Relaxed crystal structures

TmAgTe2 (P-3m1), relaxed in r2SCAN+rVV10:
{"group": "P-3m1", "cell": {"a": 4.289, "c": 6.942}, "sites": [["Ag", "1a", 0, 0, 0], ["Tm", "1b", 0, 0, 0.5], ["Te", "2d", "1/3", "2/3", 0.2472]]}

NdCuOTe (P4/nmm), relaxed in r2SCAN+rVV10:
{"group": "P4/nmm", "origin": 2, "cell": {"a": 4.097, "c": 9.303}, "sites": [["Nd", "2c", 0.25, 0.25, 0.3758], ["Cu", "2a", 0.75, 0.25, 0], ["O", "2b", 0.75, 0.25, 0.5], ["Te", "2c", 0.25, 0.25, 0.8214]]}

LiNdOTe (P4/nmm), relaxed in r2SCAN+rVV10:
{"group": "P4/nmm", "origin": 2, "cell": {"a": 4.148, "c": 9.583}, "sites": [["Nd", "2c", 0.25, 0.25, 0.3826], ["Li", "2a", 0.75, 0.25, 0], ["O", "2b", 0.75, 0.25, 0.5], ["Te", "2c", 0.25, 0.25, 0.8151]]}

KDyCdTe3 (Cmcm), relaxed in r2SCAN+rVV10:
{"group": "Cmcm", "cell": {"a": 4.451, "b": 15.5, "c": 11.694}, "sites": [["K", "4c", 0, 0.2448, 0.25], ["Dy", "4a", 0, 0, 0], ["Cd", "4c", 0, 0.5365, 0.25], ["Te", "4c", 0, 0.9226, 0.25], ["Te", "8f", 0, 0.366, 0.5503]]}
